Relaxed structures from a DFT study of Mg on Ga's site next to interstitial H in Ga2O3 (C2/m)

They can include metastable forms and reference structures, such as a clean host or a free molecule. Learned potentials proposed many of the starting structures, and made any amorphous part.

A periodic cell (Ga67HMgO102, charge +1, net moment 1 μB), relaxed in HSE06:
171
Lattice="-3.3664 -4.563 -11.2802 -1.3865 -12.168 5.6401 -10.8923 6.084 -5.6401" pbc="T T T"
Ga -13.558 1.514 -15.257
O -13.094 -4.568 -13.485
O -13.088 -1.522 -13.486
O -13.091 1.525 -13.486
Ga -10.204 -3.045 -12.933
Ga -10.188 0.004 -12.946
O -9.219 -4.573 -12.641
O -9.212 -1.525 -12.636
Ga -13.449 -6.083 -12.328
Ga -13.425 -3.043 -12.332
Ga -13.405 0.002 -12.327
O -11.557 -6.094 -11.643
O -5.414 -4.577 -11.62
O -11.554 -3.043 -11.642
O -11.529 0.006 -11.646
O -13.629 -7.617 -10.919
O -7.468 -6.096 -10.942
O -13.616 -4.569 -10.92
O -7.47 -3.067 -10.893
O -13.594 -1.517 -10.919
Ga -11.737 -10.661 -10.247
Ga -11.77 -7.613 -10.237
Ga -5.553 -6.106 -10.247
Ga -11.753 -4.553 -10.235
Ga -5.592 -3.068 -10.213
Ga -11.716 -1.519 -10.227
Ga -11.705 1.525 -10.23
O -9.838 -7.62 -9.911
O -3.659 -6.092 -9.895
O -9.839 -4.538 -9.925
O -9.805 -1.525 -9.897
O -9.793 1.518 -9.92
Ga -8.859 -9.146 -9.801
Ga -8.904 -6.075 -9.791
Ga -8.82 -3.04 -9.597
Ga -8.83 -0.005 -9.593
O -12.047 -12.173 -9.075
O -12.069 -9.143 -9.091
O -12.069 -6.08 -9.09
O -12.067 -3.037 -9.071
O -5.915 -1.546 -9.056
O -12.044 0.004 -9.072
O -12.03 3.051 -9.076
O -5.939 -7.607 -9.044
O -5.954 -4.624 -9.022
H -7.345 -5.732 -8.185
O -8.264 -5.978 -7.996
O -8.396 -9.172 -7.941
O -8.366 -12.179 -7.815
O -8.374 -3.032 -7.82
O -8.348 0.009 -7.832
Ga -5.469 -13.691 -7.293
Ga -5.44 -10.654 -7.3
Ga -11.601 -9.109 -7.316
Ga -5.399 -7.61 -7.27
Ga -11.611 -6.1 -7.314
Ga -5.381 -4.543 -7.261
Ga -11.601 -3.045 -7.299
Ga -5.451 -1.513 -7.284
Ga -11.594 -0.001 -7.295
Ga -11.58 3.04 -7.3
O -10.6 -7.604 -7.099
O -4.468 -12.176 -7.014
O -10.576 -10.626 -7.042
O -4.438 -9.143 -7.016
O -4.424 -6.08 -7.003
O -10.602 -4.576 -7.039
O -4.434 -3.018 -7.002
O -10.61 -1.524 -7
O -10.603 1.517 -7.003
O -10.605 4.565 -7.004
Ga -8.688 -13.719 -6.677
Ga -2.519 -3.034 -6.685
Ga -8.695 -1.495 -6.674
Ga -8.687 1.532 -6.677
Ga -8.712 -10.736 -6.562
Mg -8.705 -7.572 -6.569
Ga -8.738 -4.476 -6.581
O -6.808 -13.699 -5.987
O -6.806 -10.639 -6.03
O -12.922 -9.123 -6.003
O -6.753 -7.6 -6.003
O -12.934 -6.079 -6.002
O -6.792 -4.558 -6.031
O -6.797 -1.522 -5.995
O -6.792 1.523 -6.001
O -8.841 -9.202 -5.27
O -8.845 -5.986 -5.28
O -2.694 -4.557 -5.28
O -2.694 -1.516 -5.28
O -8.85 0.007 -5.27
O -8.846 3.041 -5.276
O -8.853 -12.202 -5.237
O -8.861 -3.008 -5.249
Ga -6.953 -12.192 -4.563
Ga -6.952 -9.12 -4.605
Ga -13.079 -7.596 -4.593
Ga -6.945 -6.082 -4.612
Ga -6.942 -3.027 -4.586
Ga -6.954 0.008 -4.589
Ga -6.952 3.039 -4.594
O -5.048 -12.178 -4.273
O -5.04 -9.129 -4.272
O -11.151 -7.597 -4.302
O -5.034 -6.081 -4.269
O -11.192 -4.545 -4.277
O -5.031 -3.041 -4.273
O -11.206 -1.5 -4.256
O -5.04 -0.003 -4.267
O -11.187 1.528 -4.257
O -5.07 -15.232 -4.247
Ga -4.076 -13.706 -3.975
Ga -4.064 -10.654 -3.976
Ga -10.186 -9.131 -3.983
Ga -4.051 -7.609 -3.988
Ga -10.191 -6.059 -3.987
Ga -4.042 -4.564 -3.993
Ga -10.223 -3.021 -3.962
Ga -4.042 -1.519 -3.996
Ga -10.194 0.008 -3.976
Ga -10.18 3.04 -3.977
O -7.277 -4.553 -3.452
O -7.273 -10.654 -3.439
O -7.31 -7.597 -3.447
O -7.294 -1.516 -3.437
O -7.289 1.522 -3.43
O -3.584 -13.686 -2.21
O -3.601 -10.648 -2.203
O -9.743 -9.125 -2.206
O -3.597 -7.61 -2.209
O -9.745 -6.077 -2.21
O -3.58 -4.565 -2.22
O -9.741 -3.04 -2.199
O -3.581 -1.521 -2.219
O -3.593 1.507 -2.199
Ga -6.833 -10.641 -1.659
Ga -6.841 -7.596 -1.669
Ga -6.85 -4.558 -1.677
Ga -6.854 -1.523 -1.667
O -5.847 -12.164 -1.368
O -5.853 -9.115 -1.371
O -5.851 -6.072 -1.369
O -12.003 -4.562 -1.362
O -5.852 -3.04 -1.358
Ga -10.075 -7.604 -1.057
Ga -3.927 -6.093 -1.073
Ga -10.087 -4.565 -1.052
Ga -3.92 -3.043 -1.091
Ga -3.935 -0.011 -1.057
Ga -3.931 -12.168 -1.045
Ga -3.94 -9.128 -1.046
O -2.05 -9.122 -0.361
O -8.188 -7.604 -0.371
O -2.049 -6.078 -0.357
O -8.189 -4.565 -0.372
O -2.039 -3.041 -0.357
O -4.085 -4.552 0.326
O -4.097 -10.645 0.367
O -4.104 -7.594 0.37
O -10.249 -6.09 0.356
Ga -2.224 -7.597 1.049
Ga -2.197 -4.559 1.047
Ga -2.213 -10.64 1.05
O -6.426 -9.128 1.382
O -6.449 -6.109 1.363
Ga -5.44 -10.651 1.661
Ga -5.434 -7.615 1.683
O -2.532 -12.166 2.209
O -2.558 -9.117 2.211
O -2.588 -6.058 2.216
Ga -2.089 -12.169 3.987

A periodic cell (Ga67HMgO102), relaxed in HSE06:
171
Lattice="-3.3664 -4.563 -11.2802 -1.3865 -12.168 5.6401 -10.8923 6.084 -5.6401" pbc="T T T"
Ga -13.542 1.52 -15.258
O -13.099 -4.57 -13.489
O -13.094 -1.525 -13.487
O -13.093 1.524 -13.482
Ga -10.208 -3.045 -12.937
Ga -10.195 0.004 -12.943
O -9.222 -4.571 -12.647
O -9.219 -1.527 -12.643
Ga -13.451 -6.087 -12.328
Ga -13.438 -3.045 -12.334
Ga -13.415 -0.002 -12.324
O -11.556 -6.091 -11.649
O -5.408 -4.573 -11.622
O -11.56 -3.043 -11.647
O -11.541 -0.003 -11.644
O -13.619 -7.615 -10.918
O -7.467 -6.086 -10.941
O -13.62 -4.567 -10.921
O -7.469 -3.067 -10.894
O -13.602 -1.522 -10.918
Ga -11.71 -10.655 -10.241
Ga -11.745 -7.621 -10.234
Ga -5.541 -6.099 -10.25
Ga -11.754 -4.554 -10.24
Ga -5.586 -3.056 -10.221
Ga -11.717 -1.517 -10.232
Ga -11.703 1.526 -10.233
O -9.823 -7.638 -9.913
O -3.644 -6.082 -9.903
O -9.84 -4.54 -9.934
O -9.803 -1.522 -9.903
O -9.8 1.517 -9.903
Ga -8.913 -6.088 -9.797
Ga -8.797 -9.153 -9.606
Ga -8.821 -3.041 -9.604
Ga -8.808 0 -9.626
O -12.051 -12.174 -9.077
O -12.069 -9.143 -9.086
O -5.901 -7.587 -9.057
O -12.068 -6.078 -9.095
O -12.065 -3.036 -9.076
O -5.912 -1.535 -9.068
O -12.054 0.004 -9.076
O -12.039 3.049 -9.075
O -5.944 -4.614 -9.024
H -7.339 -5.689 -8.222
O -8.248 -5.961 -8.012
O -8.296 -9.191 -7.878
O -8.352 -12.185 -7.842
O -8.376 -3.037 -7.826
O -8.35 0.007 -7.848
Ga -5.461 -13.693 -7.295
Ga -5.459 -10.653 -7.301
Ga -11.574 -9.109 -7.313
Ga -5.423 -7.614 -7.272
Ga -11.618 -6.094 -7.313
Ga -5.374 -4.543 -7.261
Ga -11.597 -3.042 -7.305
Ga -5.449 -1.51 -7.296
Ga -11.598 0 -7.301
Ga -11.584 3.04 -7.301
O -10.621 -7.582 -7.073
O -4.467 -12.175 -7.015
O -10.602 -10.643 -7.016
O -4.45 -9.143 -7.019
O -4.428 -6.084 -7.004
O -10.602 -4.572 -7.045
O -4.43 -3.013 -7.005
O -10.608 -1.521 -7.01
O -10.605 1.517 -7.006
O -10.603 4.562 -7.004
Ga -8.691 -13.687 -6.677
Ga -8.676 -10.632 -6.7
Mg -8.681 -7.647 -6.65
Ga -2.514 -3.032 -6.683
Ga -8.692 -1.497 -6.687
Ga -8.688 1.527 -6.688
Ga -8.734 -4.493 -6.589
O -6.8 -13.709 -5.995
O -6.783 -10.67 -5.996
O -12.921 -9.122 -6.002
O -6.737 -7.58 -5.974
O -12.941 -6.07 -5.997
O -6.785 -4.549 -6.032
O -6.795 -1.52 -6.005
O -6.794 1.519 -6.002
O -8.848 -12.192 -5.273
O -8.839 -6 -5.3
O -2.697 -4.555 -5.276
O -8.854 -3.016 -5.257
O -2.694 -1.514 -5.275
O -8.851 0.004 -5.278
O -8.847 3.038 -5.277
O -8.83 -9.195 -5.245
Ga -6.963 -12.169 -4.593
Ga -6.965 -9.121 -4.601
Ga -13.076 -7.601 -4.594
Ga -6.947 -6.092 -4.616
Ga -6.939 -3.037 -4.591
Ga -6.954 0.006 -4.598
Ga -6.958 3.04 -4.594
O -5.048 -12.18 -4.265
O -5.045 -9.126 -4.262
O -11.158 -7.604 -4.285
O -5.03 -6.074 -4.263
O -11.182 -4.558 -4.282
O -5.028 -3.039 -4.275
O -11.186 -1.515 -4.273
O -5.04 -0.001 -4.264
O -11.186 1.527 -4.268
O -5.06 -15.228 -4.247
Ga -4.067 -13.7 -3.975
Ga -4.071 -10.652 -3.976
Ga -10.178 -9.137 -3.987
Ga -4.057 -7.604 -3.981
Ga -10.176 -6.075 -4.003
Ga -4.039 -4.561 -3.978
Ga -10.211 -3.034 -3.967
Ga -4.04 -1.517 -3.986
Ga -10.199 0.005 -3.982
Ga -10.186 3.04 -3.98
O -7.276 -10.655 -3.427
O -7.312 -7.595 -3.435
O -7.272 -4.556 -3.447
O -7.295 -1.518 -3.447
O -7.294 1.518 -3.434
O -3.582 -13.682 -2.207
O -3.601 -10.646 -2.203
O -9.744 -9.127 -2.203
O -3.597 -7.602 -2.204
O -9.743 -6.082 -2.219
O -3.586 -4.559 -2.204
O -9.739 -3.043 -2.202
O -3.585 -1.52 -2.21
O -3.599 1.516 -2.195
Ga -6.831 -10.641 -1.656
Ga -6.838 -7.597 -1.666
Ga -6.836 -4.559 -1.666
Ga -6.856 -1.521 -1.675
O -5.845 -12.164 -1.36
O -5.85 -9.117 -1.365
O -5.846 -6.078 -1.376
O -11.993 -4.564 -1.362
O -5.852 -3.032 -1.369
Ga -10.071 -7.604 -1.058
Ga -10.076 -4.57 -1.054
Ga -3.93 -3.046 -1.059
Ga -3.935 -0.003 -1.055
Ga -3.933 -12.164 -1.041
Ga -3.936 -9.122 -1.046
Ga -3.934 -6.083 -1.045
O -2.043 -9.125 -0.365
O -8.186 -7.607 -0.371
O -2.047 -6.081 -0.364
O -8.189 -4.565 -0.377
O -2.038 -3.035 -0.358
O -4.098 -10.642 0.371
O -4.097 -7.604 0.367
O -10.236 -6.088 0.354
O -4.095 -4.552 0.36
Ga -2.207 -10.646 1.048
Ga -2.208 -7.605 1.044
Ga -2.213 -4.561 1.059
O -6.436 -6.097 1.348
O -6.433 -9.13 1.374
Ga -5.442 -10.646 1.666
Ga -5.444 -7.609 1.665
O -2.534 -12.169 2.211
O -2.539 -9.127 2.206
O -2.531 -6.087 2.2
Ga -2.082 -12.17 3.987

A periodic cell (Ga67HMgO102, charge +1, net moment 1 μB), relaxed in DD-r2SCAN (26.5% exact exchange):
171
Lattice="-3.3153 -4.5262 -11.2031 -1.3831 -12.0698 5.6015 -10.7797 6.0349 -5.6015" pbc="T T T"
Ga -13.398 1.501 -15.153
O -12.937 -4.532 -13.394
O -12.933 -1.51 -13.394
O -12.935 1.514 -13.395
Ga -10.074 0.003 -12.859
Ga -10.089 -3.02 -12.846
O -9.107 -4.537 -12.557
O -9.101 -1.513 -12.553
Ga -13.297 -6.035 -12.244
Ga -13.274 -3.019 -12.248
Ga -13.255 0.002 -12.243
O -11.424 -6.044 -11.56
O -11.421 -3.018 -11.56
O -11.397 0.006 -11.563
O -5.34 -4.541 -11.539
O -7.381 -6.048 -10.867
O -13.471 -4.532 -10.851
O -13.483 -7.555 -10.85
O -7.382 -3.043 -10.824
O -13.449 -1.505 -10.849
Ga -11.611 -10.577 -10.178
Ga -11.644 -7.552 -10.167
Ga -5.485 -6.056 -10.177
Ga -11.625 -4.515 -10.166
Ga -11.589 -1.506 -10.159
Ga -11.578 1.513 -10.161
Ga -5.521 -3.042 -10.144
O -9.731 -4.5 -9.855
O -9.685 1.506 -9.85
O -9.732 -7.559 -9.842
O -3.608 -6.043 -9.825
O -9.697 -1.513 -9.827
Ga -8.76 -9.073 -9.745
Ga -8.803 -6.027 -9.721
Ga -8.714 -3.014 -9.533
Ga -8.725 -0.005 -9.528
O -11.927 -12.076 -9.014
O -11.949 -9.071 -9.03
O -5.876 -7.545 -8.98
O -11.948 -6.031 -9.029
O -5.882 -4.584 -8.962
O -11.946 -3.012 -9.009
O -5.85 -1.533 -8.995
O -11.922 0.004 -9.01
O -11.909 3.026 -9.013
H -7.254 -5.712 -8.122
O -8.295 -9.1 -7.894
O -8.174 -5.935 -7.937
O -8.265 -12.081 -7.763
O -8.272 -3.009 -7.77
O -8.246 0.008 -7.78
Ga -5.378 -10.571 -7.251
Ga -11.484 -9.038 -7.268
Ga -11.494 -6.05 -7.265
Ga -11.484 -3.021 -7.251
Ga -11.462 3.015 -7.251
Ga -5.408 -13.582 -7.244
Ga -5.335 -7.549 -7.221
Ga -5.318 -4.503 -7.213
Ga -5.391 -1.498 -7.236
Ga -11.476 -0.002 -7.246
O -10.489 -7.543 -7.057
O -4.41 -12.08 -6.97
O -10.461 -10.541 -7
O -4.381 -9.071 -6.972
O -4.367 -6.03 -6.958
O -10.487 -4.539 -6.995
O -4.376 -2.99 -6.957
O -10.495 -1.512 -6.956
O -10.488 1.505 -6.958
O -10.49 4.527 -6.96
Ga -8.592 -13.61 -6.631
Ga -2.481 -3.008 -6.639
Ga -8.599 -1.484 -6.629
Ga -8.591 1.519 -6.632
Ga -8.618 -10.652 -6.517
Mg -8.613 -7.51 -6.525
Ga -8.64 -4.442 -6.542
O -6.728 -10.555 -5.986
O -12.786 -9.05 -5.958
O -6.675 -7.539 -5.961
O -12.798 -6.028 -5.957
O -6.714 -4.521 -5.99
O -6.719 -1.509 -5.952
O -6.714 1.511 -5.957
O -6.729 -13.589 -5.944
O -8.763 -12.106 -5.205
O -8.751 -9.129 -5.24
O -8.754 -5.936 -5.246
O -2.661 -4.52 -5.248
O -8.769 -2.984 -5.219
O -2.661 -1.503 -5.247
O -8.759 0.007 -5.238
O -8.755 3.016 -5.245
Ga -6.88 -9.047 -4.576
Ga -12.948 -7.535 -4.563
Ga -6.873 -6.034 -4.582
Ga -6.871 -3.003 -4.558
Ga -6.882 0.007 -4.559
Ga -6.88 3.014 -4.565
Ga -6.88 -12.093 -4.534
O -11.041 -7.535 -4.269
O -5.014 -15.108 -4.217
O -4.994 -12.079 -4.242
O -4.987 -9.055 -4.242
O -4.981 -6.033 -4.239
O -11.08 -4.507 -4.245
O -4.978 -3.017 -4.243
O -11.093 -1.488 -4.225
O -4.987 -0.004 -4.236
O -11.076 1.516 -4.225
Ga -10.078 -9.057 -3.957
Ga -4.001 -7.547 -3.961
Ga -10.083 -6.01 -3.959
Ga -3.992 -4.528 -3.966
Ga -3.992 -1.507 -3.968
Ga -10.071 3.016 -3.95
Ga -4.024 -13.594 -3.948
Ga -4.013 -10.567 -3.949
Ga -10.112 -2.996 -3.936
Ga -10.085 0.008 -3.949
O -7.206 -10.568 -3.417
O -7.242 -7.536 -3.424
O -7.21 -4.516 -3.43
O -7.226 -1.505 -3.414
O -7.221 1.509 -3.406
O -3.536 -13.574 -2.196
O -3.554 -10.561 -2.189
O -9.638 -9.052 -2.193
O -3.551 -7.548 -2.195
O -9.639 -6.029 -2.196
O -3.534 -4.528 -2.206
O -9.635 -3.017 -2.186
O -3.536 -1.509 -2.204
O -3.547 1.494 -2.185
Ga -6.778 -7.534 -1.659
Ga -6.788 -4.521 -1.669
Ga -6.79 -1.511 -1.657
Ga -6.77 -10.553 -1.65
O -5.786 -12.064 -1.363
O -5.792 -9.04 -1.366
O -5.791 -6.022 -1.362
O -11.884 -4.526 -1.357
O -5.791 -3.016 -1.351
Ga -9.976 -7.543 -1.05
Ga -3.886 -6.044 -1.067
Ga -3.879 -3.018 -1.083
Ga -3.89 -12.069 -1.038
Ga -3.898 -9.054 -1.039
Ga -9.987 -4.529 -1.045
Ga -3.893 -0.01 -1.049
O -2.027 -9.047 -0.355
O -8.107 -7.543 -0.366
O -2.026 -6.029 -0.352
O -8.107 -4.529 -0.366
O -2.016 -3.016 -0.351
O -10.155 -6.041 0.349
O -4.048 -4.515 0.319
O -4.061 -10.558 0.36
O -4.068 -7.532 0.363
Ga -2.194 -10.553 1.041
Ga -2.205 -7.535 1.041
Ga -2.179 -4.522 1.04
O -6.369 -9.056 1.374
O -6.394 -6.063 1.356
Ga -5.387 -10.566 1.649
Ga -5.38 -7.556 1.671
O -2.52 -12.067 2.194
O -2.546 -9.043 2.195
O -2.576 -6.008 2.201
Ga -2.081 -12.072 3.959

A periodic cell (Ga67HMgO102), relaxed in DD-r2SCAN (26.5% exact exchange):
171
Lattice="-3.3153 -4.5262 -11.2031 -1.3831 -12.0698 5.6015 -10.7797 6.0349 -5.6015" pbc="T T T"
Ga -13.383 1.508 -15.153
O -12.943 -4.533 -13.397
O -12.939 -1.512 -13.395
O -12.939 1.512 -13.39
Ga -10.082 0.003 -12.855
Ga -10.094 -3.02 -12.849
O -9.111 -4.535 -12.562
O -9.108 -1.515 -12.559
Ga -13.301 -6.038 -12.243
Ga -13.288 -3.02 -12.248
Ga -13.266 -0.002 -12.239
O -11.424 -6.041 -11.565
O -11.428 -3.019 -11.564
O -11.41 -0.003 -11.56
O -5.335 -4.535 -11.54
O -7.38 -6.037 -10.864
O -13.475 -4.53 -10.85
O -13.474 -7.553 -10.848
O -7.382 -3.042 -10.824
O -13.458 -1.51 -10.847
Ga -11.584 -10.569 -10.172
Ga -11.619 -7.56 -10.163
Ga -5.473 -6.047 -10.18
Ga -11.627 -4.517 -10.171
Ga -5.516 -3.03 -10.151
Ga -11.59 -1.504 -10.163
Ga -11.577 1.514 -10.163
O -9.732 -4.503 -9.862
O -9.717 -7.579 -9.844
O -3.594 -6.032 -9.833
O -9.696 -1.509 -9.832
O -9.693 1.505 -9.832
Ga -8.813 -6.04 -9.727
Ga -8.704 0 -9.559
Ga -8.694 -9.079 -9.54
Ga -8.716 -3.015 -9.539
O -11.931 -12.076 -9.014
O -11.949 -9.07 -9.023
O -5.838 -7.523 -8.993
O -11.947 -6.029 -9.033
O -5.873 -4.573 -8.962
O -11.944 -3.011 -9.013
O -5.848 -1.522 -9.005
O -11.933 0.004 -9.013
O -11.919 3.024 -9.012
H -7.25 -5.664 -8.159
O -8.158 -5.918 -7.952
O -8.251 -12.087 -7.788
O -8.193 -9.119 -7.824
O -8.275 -3.013 -7.774
O -8.25 0.006 -7.794
Ga -5.401 -10.568 -7.252
Ga -11.458 -9.037 -7.263
Ga -11.502 -6.043 -7.264
Ga -11.48 -3.017 -7.255
Ga -11.481 0 -7.251
Ga -11.468 3.015 -7.251
Ga -5.402 -13.582 -7.245
Ga -5.362 -7.554 -7.222
Ga -5.312 -4.504 -7.212
Ga -5.39 -1.496 -7.247
O -4.411 -12.077 -6.97
O -10.488 -10.559 -6.971
O -4.394 -9.07 -6.973
O -10.51 -7.522 -7.028
O -4.373 -6.036 -6.959
O -10.488 -4.535 -7
O -4.373 -2.986 -6.959
O -10.494 -1.509 -6.965
O -10.491 1.505 -6.961
O -10.489 4.525 -6.959
Ga -8.582 -10.548 -6.651
Ga -8.595 -13.577 -6.63
Mg -8.588 -7.586 -6.606
Ga -2.476 -3.007 -6.636
Ga -8.597 -1.486 -6.64
Ga -8.593 1.514 -6.641
Ga -8.637 -4.46 -6.548
O -6.705 -10.585 -5.95
O -12.786 -9.049 -5.957
O -12.806 -6.021 -5.952
O -6.708 -4.513 -5.99
O -6.718 -1.508 -5.96
O -6.717 1.507 -5.958
O -6.723 -13.599 -5.95
O -6.66 -7.519 -5.93
O -8.748 -5.951 -5.265
O -8.758 -12.093 -5.24
O -8.741 -9.123 -5.213
O -2.666 -4.518 -5.243
O -8.763 -2.992 -5.226
O -2.662 -1.501 -5.242
O -8.761 0.004 -5.246
O -8.757 3.014 -5.245
Ga -6.891 -12.071 -4.561
Ga -6.893 -9.047 -4.571
Ga -12.947 -7.54 -4.562
Ga -6.876 -6.043 -4.585
Ga -6.868 -3.012 -4.562
Ga -6.882 0.006 -4.567
Ga -6.886 3.016 -4.564
O -11.049 -7.543 -4.252
O -5.005 -15.104 -4.215
O -4.995 -12.082 -4.232
O -4.992 -9.052 -4.23
O -4.978 -6.024 -4.231
O -11.07 -4.521 -4.249
O -4.975 -3.014 -4.243
O -11.074 -1.503 -4.241
O -4.987 -0.001 -4.232
O -11.076 1.515 -4.236
Ga -10.072 -9.063 -3.959
Ga -4.007 -7.543 -3.953
Ga -10.068 -6.027 -3.975
Ga -3.991 -1.505 -3.957
Ga -10.091 0.005 -3.954
Ga -10.078 3.015 -3.952
Ga -4.016 -13.589 -3.947
Ga -4.021 -10.565 -3.949
Ga -3.989 -4.524 -3.95
Ga -10.101 -3.01 -3.94
O -7.209 -10.568 -3.403
O -7.244 -7.534 -3.411
O -7.206 -4.519 -3.423
O -7.229 -1.506 -3.423
O -7.227 1.505 -3.409
O -3.535 -13.57 -2.191
O -3.555 -10.559 -2.188
O -9.641 -9.054 -2.188
O -3.552 -7.54 -2.189
O -9.64 -6.033 -2.204
O -3.541 -4.522 -2.188
O -9.634 -3.018 -2.188
O -3.541 -1.508 -2.193
O -3.553 1.504 -2.18
Ga -6.776 -7.536 -1.655
Ga -6.774 -4.522 -1.654
Ga -6.794 -1.509 -1.664
Ga -6.769 -10.554 -1.645
O -5.785 -12.064 -1.353
O -5.79 -9.043 -1.358
O -5.786 -6.028 -1.368
O -11.876 -4.527 -1.356
O -5.792 -3.007 -1.362
Ga -3.892 -12.065 -1.033
Ga -3.896 -9.048 -1.038
Ga -9.973 -7.543 -1.05
Ga -3.894 -6.033 -1.036
Ga -9.978 -4.533 -1.047
Ga -3.89 -3.021 -1.049
Ga -3.895 -0.002 -1.046
O -2.021 -9.051 -0.359
O -8.105 -7.546 -0.364
O -2.025 -6.031 -0.357
O -8.109 -4.529 -0.371
O -2.016 -3.01 -0.352
O -10.143 -6.039 0.348
O -4.062 -10.555 0.364
O -4.061 -7.542 0.362
O -4.06 -4.515 0.355
Ga -2.189 -10.56 1.041
Ga -2.19 -7.543 1.037
Ga -2.196 -4.523 1.052
O -6.38 -6.048 1.343
O -6.376 -9.056 1.368
Ga -5.388 -10.56 1.655
Ga -5.39 -7.547 1.655
O -2.522 -12.07 2.196
O -2.527 -9.053 2.192
O -2.518 -6.038 2.185
Ga -2.075 -12.072 3.959

A periodic cell (Ga67HMgO102), relaxed in r2SCAN:
171
Lattice="-3.3555 -4.5596 -11.2827 -1.3864 -12.1589 5.6413 -10.8701 6.0794 -5.6413" pbc="T T T"
Ga -13.505 1.519 -15.258
O -13.051 -4.567 -13.492
O -13.047 -1.524 -13.489
O -13.047 1.523 -13.484
Ga -10.189 -3.042 -12.942
Ga -10.176 0.004 -12.949
O -9.198 -4.567 -12.653
O -9.195 -1.525 -12.651
Ga -13.421 -6.082 -12.331
Ga -13.407 -3.043 -12.337
Ga -13.384 -0.002 -12.327
O -11.527 -6.086 -11.645
O -5.39 -4.569 -11.618
O -11.53 -3.041 -11.643
O -11.512 -0.003 -11.64
O -13.593 -7.609 -10.927
O -7.451 -6.082 -10.944
O -13.594 -4.563 -10.93
O -7.454 -3.065 -10.903
O -13.576 -1.521 -10.926
Ga -11.686 -10.647 -10.243
Ga -11.722 -7.616 -10.235
Ga -5.527 -6.094 -10.25
Ga -11.73 -4.551 -10.241
Ga -5.572 -3.053 -10.222
Ga -11.692 -1.516 -10.234
Ga -11.678 1.525 -10.234
O -9.805 -7.636 -9.911
O -3.634 -6.077 -9.9
O -9.821 -4.536 -9.93
O -9.783 -1.52 -9.9
O -9.78 1.516 -9.9
Ga -8.895 -6.085 -9.797
Ga -8.771 -9.148 -9.604
Ga -8.797 -3.038 -9.604
Ga -8.783 0 -9.625
O -12.043 -12.165 -9.079
O -12.061 -9.137 -9.087
O -5.901 -7.58 -9.057
O -12.06 -6.074 -9.097
O -12.057 -3.033 -9.078
O -5.915 -1.534 -9.069
O -12.045 0.004 -9.078
O -12.032 3.046 -9.076
O -5.941 -4.61 -9.024
H -7.316 -5.688 -8.225
O -8.228 -5.963 -8.008
O -8.26 -9.183 -7.878
O -8.316 -12.176 -7.843
O -8.34 -3.036 -7.829
O -8.314 0.006 -7.849
Ga -5.453 -13.683 -7.299
Ga -5.452 -10.646 -7.306
Ga -11.554 -9.102 -7.316
Ga -5.413 -7.61 -7.275
Ga -11.6 -6.09 -7.317
Ga -5.362 -4.538 -7.263
Ga -11.578 -3.04 -7.309
Ga -5.441 -1.507 -7.3
Ga -11.579 0 -7.305
Ga -11.565 3.037 -7.305
O -10.596 -7.576 -7.079
O -10.579 -4.569 -7.052
O -4.454 -12.166 -7.021
O -10.577 -10.635 -7.022
O -4.437 -9.137 -7.025
O -4.415 -6.08 -7.01
O -4.416 -3.008 -7.01
O -10.584 -1.52 -7.017
O -10.581 1.516 -7.013
O -10.579 4.558 -7.01
Ga -8.671 -13.677 -6.679
Ga -8.657 -10.624 -6.701
Mg -8.66 -7.637 -6.656
Ga -2.504 -3.029 -6.685
Ga -8.672 -1.497 -6.688
Ga -8.668 1.525 -6.69
Ga -8.715 -4.493 -6.596
O -6.783 -13.698 -5.99
O -6.765 -10.661 -5.991
O -12.891 -9.116 -5.997
O -6.721 -7.575 -5.972
O -12.912 -6.066 -5.992
O -6.767 -4.547 -6.028
O -6.777 -1.519 -6
O -6.776 1.518 -5.998
O -8.833 -12.181 -5.28
O -8.815 -9.185 -5.255
O -8.823 -6 -5.307
O -2.693 -4.552 -5.283
O -8.838 -3.013 -5.264
O -2.69 -1.513 -5.281
O -8.835 0.004 -5.285
O -8.831 3.036 -5.284
Ga -6.95 -12.16 -4.593
Ga -6.952 -9.114 -4.603
Ga -13.052 -7.595 -4.593
Ga -6.934 -6.087 -4.616
Ga -6.927 -3.035 -4.592
Ga -6.941 0.006 -4.598
Ga -6.945 3.038 -4.595
O -5.039 -12.171 -4.26
O -5.037 -9.119 -4.258
O -11.139 -7.599 -4.28
O -5.022 -6.069 -4.258
O -11.161 -4.555 -4.277
O -5.019 -3.037 -4.27
O -11.165 -1.514 -4.269
O -5.031 -0.002 -4.259
O -11.166 1.526 -4.264
O -5.05 -15.216 -4.243
Ga -4.053 -13.69 -3.973
Ga -4.058 -10.644 -3.974
Ga -10.152 -9.13 -3.986
Ga -4.043 -7.598 -3.979
Ga -10.15 -6.071 -4.002
Ga -4.025 -4.557 -3.976
Ga -10.185 -3.032 -3.965
Ga -4.026 -1.516 -3.983
Ga -10.174 0.005 -3.98
Ga -10.16 3.037 -3.978
O -7.279 -10.646 -3.428
O -7.314 -7.589 -3.437
O -7.275 -4.553 -3.447
O -7.298 -1.517 -3.447
O -7.296 1.517 -3.434
O -3.557 -13.671 -2.207
O -3.577 -10.637 -2.203
O -9.708 -9.121 -2.204
O -3.573 -7.596 -2.204
O -9.707 -6.078 -2.219
O -3.561 -4.556 -2.203
O -9.702 -3.041 -2.202
O -3.562 -1.519 -2.209
O -3.574 1.515 -2.195
Ga -6.823 -10.632 -1.659
Ga -6.83 -7.591 -1.67
Ga -6.828 -4.555 -1.668
Ga -6.848 -1.52 -1.677
O -5.832 -12.154 -1.365
O -5.837 -9.109 -1.37
O -5.833 -6.073 -1.38
O -11.969 -4.561 -1.367
O -5.838 -3.03 -1.373
Ga -10.051 -7.599 -1.059
Ga -10.056 -4.567 -1.055
Ga -3.921 -3.044 -1.058
Ga -3.926 -0.003 -1.054
Ga -3.924 -12.154 -1.041
Ga -3.928 -9.115 -1.046
Ga -3.926 -6.078 -1.045
O -2.036 -9.119 -0.359
O -8.167 -7.602 -0.365
O -2.04 -6.076 -0.358
O -8.172 -4.562 -0.371
O -2.031 -3.033 -0.352
O -10.221 -6.084 0.348
O -4.094 -10.633 0.365
O -4.093 -7.598 0.362
O -4.091 -4.548 0.355
Ga -2.205 -7.599 1.045
Ga -2.204 -10.638 1.05
Ga -2.21 -4.557 1.06
O -6.423 -9.124 1.38
O -6.427 -6.093 1.354
Ga -5.428 -10.638 1.669
Ga -5.429 -7.604 1.669
O -2.548 -12.159 2.212
O -2.553 -9.12 2.207
O -2.543 -6.083 2.2
Ga -2.086 -12.161 3.985
